Relaxed surfaces of LaCo2As2 (I4/mmm)

Miller indices refer to the conventional cell with roughly a = 4.0 Å, c = 10.2 Å. A slab's termination, or an adsorbate's site, needn't be the most stable one. Unless it was free, the lattice is the bulk crystal's, which may come from another functional.

A (103) slab (8 As, 8 Co and 4 La atoms, net moment 1.8 μB), relaxed in PBEsol:
20
Lattice="4.0156 0 0 -2.0078 7.927 0 0 0 24.7767" pbc="T T F"
As 0 7.066 8.079
As 0 2.388 8.434
Co 2.008 1.379 8.544
La 2.008 4.792 8.527
Co 2.008 7.884 9.046
Co 0 6.506 10.329
As 0 4.212 10.834
La 2.008 1.82 11.149
As 2.008 7.241 11.224
Co 2.008 4.987 11.692
Co 0 3.538 13.085
As 0 1.283 13.553
La 0 6.705 13.627
As 2.008 4.312 13.943
Co 2.008 2.018 14.448
Co 0 0.64 15.731
La 0 3.733 16.25
Co 0 7.145 16.232
As 2.008 6.137 16.342
As 2.008 1.458 16.698

A (102) slab (14 As, 14 Co and 7 La atoms, net moment 4.3 μB), relaxed in PBEsol:
35
Lattice="4.0156 0 0 0 13.0661 0 0 0 26.5613" pbc="T T F"
As 0 5.241 7.902
La 2.008 2.889 8.712
Co 2.008 5.731 8.758
As 0 0.505 9.053
As 2.008 10.29 9.161
Co 2.008 12.58 9.31
La 0 8.036 9.828
Co 0 11.247 9.984
Co 0 4.799 10.237
As 2.008 5.706 10.96
As 0 2.648 11.112
Co 2.008 10.143 11.467
La 2.008 0.372 11.815
Co 2.008 3.566 11.834
As 0 11.009 12.243
As 2.008 8.024 12.392
Co 0 8.884 13.118
La 0 5.661 13.281
Co 0 2.439 13.444
As 2.008 3.299 14.169
As 0 0.314 14.318
Co 2.008 7.756 14.728
La 2.008 10.951 14.746
Co 2.008 1.18 15.094
As 0 8.675 15.449
As 2.008 5.617 15.601
Co 0 6.524 16.325
Co 0 0.076 16.577
La 0 3.287 16.734
Co 2.008 11.808 17.251
As 2.008 1.032 17.401
As 0 10.818 17.508
Co 2.008 5.592 17.803
La 2.008 8.434 17.849
As 0 6.082 18.659

A (112) slab (10 As, 10 Co and 5 La atoms, net moment 3.9 μB), relaxed in PBEsol:
25
Lattice="5.6789 0 0 0 5.8837 0 0 0 26.9605" pbc="T T F"
As 0 3.323 7.693
La 2.839 4.638 8.511
Co 1.23 1.733 8.753
Co 4.449 1.733 8.753
As 0 5.742 9.182
As 2.839 1.855 10.287
Co 1.432 0.15 10.989
Co 4.247 0.15 10.989
La 0 3.149 11.004
As 2.839 4.352 11.674
As 0 0.524 12.78
La 2.839 1.773 13.48
Co 1.423 4.715 13.48
Co 4.256 4.715 13.48
As 0 3.021 14.18
As 2.839 5.077 15.287
La 0 0.397 15.957
Co 1.432 3.395 15.972
Co 4.247 3.395 15.972
As 2.839 1.691 16.673
As 0 3.688 17.778
Co 1.23 1.813 18.207
Co 4.449 1.813 18.207
La 2.839 4.791 18.45
As 0 0.222 19.267

A (101) slab (6 As, 6 Co and 3 La atoms, net moment 2.4 μB), relaxed in PBEsol:
15
Lattice="4.0156 0 0 -2.0078 5.5305 0 0 0 25.8321" pbc="T T F"
As 2.008 0.779 7.797
Co 0 1.483 8.497
La 2.008 4.1 9.018
Co 2.008 0.999 10.144
As 0 2.053 10.623
As 0 4.693 11.514
Co 0 0.206 12.009
La 2.008 2.615 12.916
Co 0 5.024 13.824
As 0 0.537 14.318
As 0 3.177 15.209
Co 2.008 4.23 15.688
La 2.008 1.13 16.815
Co 0 3.747 17.336
As 2.008 4.451 18.035

A (215) slab (16 As, 16 Co and 8 La atoms, net moment 5.7 μB), relaxed in PBEsol:
40
Lattice="8.1773 0 0 -3.2475 7.5048 0 0 0 25.7953" pbc="T T F"
As 5.318 0.865 7.816
Co 3.221 0.258 8.32
La 2.195 5.096 8.316
As 1.781 2.052 8.409
Co 4.009 2.528 8.744
As -0.939 5.838 8.926
La -1.008 2.786 9.472
Co 5.111 5.37 9.507
As 3.806 7.204 9.741
Co 1.102 0.283 9.796
Co 2.033 2.957 10.556
As 4.239 3.657 10.64
La 4.204 0.442 10.868
As 0.824 4.833 11.111
Co 3.022 5.555 11.216
Co 7.332 0.55 11.858
As 1.346 1.242 11.912
La -1.976 5.59 12.218
As 6.124 2.416 12.458
Co 0.143 3.129 12.524
Co 1.133 5.702 13.271
As 3.329 6.415 13.337
La 3.251 3.241 13.577
As 3.177 0.085 13.884
Co 5.368 0.776 13.938
Co 6.43 3.276 14.579
As 0.452 3.998 14.684
La 0.319 0.884 14.927
As 5.214 5.174 15.155
Co -0.758 5.874 15.239
Co 3.421 1.043 15.999
As 5.647 1.627 16.054
Co 4.341 3.461 16.288
La 2.284 6.045 16.323
As 2.215 2.992 16.869
Co 5.444 6.303 17.051
As -0.505 6.779 17.387
Co 1.302 1.068 17.475
La -0.919 3.735 17.48
As 7.382 0.462 17.979

A (105) slab (24 As, 24 Co and 12 La atoms, net moment 9.4 μB), relaxed in PBEsol:
60
Lattice="8.0312 0 0 -2.0078 11.2844 0 0 0 26.6428" pbc="T T F"
La 0 0.207 8.02
As 2.072 2.291 8.092
As 5.956 2.286 8.093
Co 1.99 4.381 8.957
Co 6.04 4.377 8.952
As 4.017 5.314 9.116
As -0.002 5.381 9.095
Co -0.001 2.828 9.165
Co 4.014 2.837 9.221
La 2.008 7.652 9.722
La 6.023 7.659 9.743
As 0.006 10.034 9.777
As 4.01 10.031 9.781
Co 2.028 1.079 10.056
Co 6.003 1.077 10.058
Co 2.008 10.612 10.872
Co 6.025 10.607 10.901
As 0 1.618 11.084
As 4.015 1.622 11.142
La 2.003 4.108 11.589
La 6.027 4.107 11.588
As 0.006 6.539 11.809
As 4.008 6.526 11.811
Co 0.009 8.885 11.826
Co 4.007 8.877 11.829
Co 2.008 7.101 12.811
Co 6.022 7.065 12.806
As 2.009 9.433 12.862
As 6.023 9.388 12.863
La 1.991 0.567 13.322
La 6.041 0.567 13.321
As 0.001 3.03 13.78
As 4.014 2.985 13.78
Co 4.016 5.317 13.832
Co 0.001 5.354 13.837
Co 2.017 3.541 14.814
Co 6.014 3.534 14.817
As 2.015 5.893 14.832
As 6.017 5.88 14.834
La -0.004 8.312 15.055
La 4.02 8.31 15.054
As 2.008 10.797 15.501
As 6.023 10.801 15.559
Co -0.001 1.812 15.742
Co 4.016 1.806 15.771
Co 2.029 0.058 16.585
Co 6.003 0.056 16.587
As 2.013 2.388 16.862
As 6.017 2.385 16.866
La 0 4.759 16.9
La 4.015 4.766 16.921
Co 2.01 9.582 17.422
As 6.026 7.038 17.548
As 2.007 7.105 17.527
Co 6.025 9.591 17.478
Co -0.017 8.042 17.69
Co 4.034 8.037 17.686
As 0.067 10.132 18.55
La 0 0.927 18.622
As 3.952 10.128 18.551

A (001) slab (8 As, 8 Co and 4 La atoms, net moment 5.6 μB), relaxed in PBEsol:
20
Lattice="4.0156 0 0 0 8.0312 0 0 0 25.9464" pbc="T T F"
La 0 0 8.212
As 2.008 2.052 9.151
As 2.008 5.979 9.151
Co 2.008 0 10.378
Co 0 2.026 10.367
Co 2.008 4.016 10.397
Co 0 6.006 10.367
As 0 0 11.518
As 0 4.016 11.547
La 2.008 1.994 12.973
La 2.008 6.037 12.973
As 0 0 14.428
As 0 4.016 14.4
Co 2.008 4.016 15.55
Co 2.008 0 15.568
Co 0 2.026 15.579
Co 0 6.006 15.579
As 2.008 2.052 16.796
As 2.008 5.979 16.796
La 0 0 17.734

A (105) slab (12 As, 12 Co and 6 La atoms, net moment 5.6 μB), relaxed in PBEsol with the first 13 atoms held:
30
Lattice="4.0156 0 0 -2.0078 11.2844 0 0 0 26.2943" pbc="T T F"
Co 2.008 10.675 11.029
As 0 1.704 11.139
La 2.008 4.14 11.488
As 0 6.575 11.836
Co 0 8.889 11.946
Co 2.008 7.102 12.863
As 2.008 9.416 12.973
La 2.008 0.567 13.321
As 0 3.003 13.67
Co 0 5.316 13.78
Co 2.008 3.53 14.697
As 2.008 5.843 14.807
La 0 8.279 15.155
La 0 0.201 8.119
As 2.008 2.373 8.054
Co 2.008 4.473 8.899
As 0 5.444 9.073
Co 0 2.908 9.166
La 2.008 7.692 9.785
As 0 10.064 9.917
Co 2.008 1.151 10.077
As 2.008 10.801 15.519
Co 0 1.812 15.687
Co 2.008 0.075 16.504
As 2.008 2.392 16.754
La 0 4.699 16.877
Co 2.008 9.521 17.401
As 2.008 7.034 17.589
Co 0 7.939 17.835
As 0 10.11 18.381

A (107) slab (16 As, 16 Co and 8 La atoms, net moment 8.2 μB), relaxed in PBEsol:
40
Lattice="4.0156 0 0 -2.0078 14.9695 0 0 0 26.7927" pbc="T T F"
As 0 2.108 7.92
Co 0 4.167 8.78
La 0 11.291 8.784
Co 2.008 2.557 8.997
As 2.008 13.482 9.021
As 2.008 5.039 9.11
Co 0 0.715 9.687
La 0 7.27 10.047
Co 0 13.858 10.175
As 2.008 9.627 10.367
As 2.008 1.119 10.759
Co 2.008 11.964 10.856
La 0 3.528 11.43
Co 0 10.085 11.534
As 2.008 5.878 11.942
As 0 12.383 11.966
Co 2.008 8.205 12.24
La 2.008 14.718 12.817
Co 0 6.316 12.99
As 0 8.617 13.332
As 2.008 2.138 13.461
Co 2.008 4.439 13.803
La 2.008 11.006 13.976
Co 0 2.55 14.552
As 0 13.342 14.826
As 0 4.877 14.851
Co 2.008 0.67 15.259
La 2.008 7.227 15.362
Co 2.008 13.76 15.936
As 0 9.636 16.034
As 0 1.128 16.426
Co 0 11.866 16.617
La 2.008 3.485 16.745
Co 2.008 10.04 17.105
As 0 5.716 17.683
Co 0 8.198 17.795
As 2.008 12.243 17.771
Co 2.008 6.588 18.012
La 0 14.434 18.008
As 2.008 8.647 18.872

A (110) slab (16 As, 16 Co and 8 La atoms, net moment 3.7 μB), relaxed in PBEsol:
40
Lattice="5.6789 0 0 0 10.3064 0 0 0 26.9978" pbc="T T F"
As 2.839 1.407 7.728
As 2.839 8.899 7.728
La 0 0 7.939
Co 1.602 2.34 9.393
Co 4.077 2.34 9.393
Co 1.602 7.967 9.393
Co 4.077 7.967 9.393
La 0 5.153 10.497
La 2.839 0 10.676
As 0 1.507 10.697
As 2.839 3.744 10.676
As 2.839 6.563 10.676
As 0 8.8 10.697
Co 1.415 2.64 12.131
Co 4.264 2.64 12.131
Co 1.415 7.667 12.131
Co 4.264 7.667 12.131
La 0 0 13.488
As 2.839 1.377 13.478
As 0 3.776 13.52
La 2.839 5.153 13.51
As 0 6.53 13.52
As 2.839 8.93 13.478
Co 1.424 2.514 14.867
Co 4.255 2.514 14.867
Co 1.424 7.793 14.867
Co 4.255 7.793 14.867
As 0 1.41 16.322
As 2.839 3.646 16.301
La 0 5.153 16.322
As 2.839 6.66 16.301
As 0 8.897 16.322
La 2.839 0 16.501
Co 1.237 2.813 17.605
Co 4.442 2.813 17.605
Co 1.237 7.493 17.605
Co 4.442 7.493 17.605
La 2.839 5.153 19.059
As 0 3.746 19.27
As 0 6.561 19.27

A (107) slab (16 As, 16 Co and 8 La atoms, net moment 8.5 μB), relaxed in PBEsol with the first 16 atoms held:
40
Lattice="4.0156 0 0 -2.0078 14.9695 0 0 0 27.4369" pbc="T T F"
Co 0 12.086 11.621
La 2.008 3.659 11.967
Co 2.008 10.201 12.313
As 0 6.034 12.611
As 2.008 12.484 12.705
Co 0 8.316 13.004
La 0 14.858 13.349
Co 2.008 6.431 13.695
As 0 2.264 13.994
As 2.008 8.714 14.088
Co 0 4.546 14.386
La 0 11.088 14.732
Co 2.008 2.661 15.077
As 2.008 13.463 15.376
As 2.008 4.943 15.47
Co 0 0.776 15.769
La 0 0.192 8.124
As 2.008 2.355 8.314
Co 2.008 4.324 9.432
Co 0 2.746 9.484
La 2.008 11.331 9.549
As 0 5.266 9.722
As 0 13.571 9.764
Co 2.008 0.92 10.193
La 2.008 7.394 10.721
Co 2.008 13.991 10.934
As 0 9.736 11.146
As 0 1.322 11.304
La 0 7.289 16.092
Co 0 13.89 16.441
As 2.008 9.732 16.775
As 2.008 1.2 16.927
Co 2.008 11.994 17.15
La 0 3.491 17.356
Co 0 10.16 17.817
As 0 12.425 18.192
As 2.008 5.752 18.343
Co 2.008 8.26 18.506
Co 0 6.626 18.693
As 0 8.694 19.555
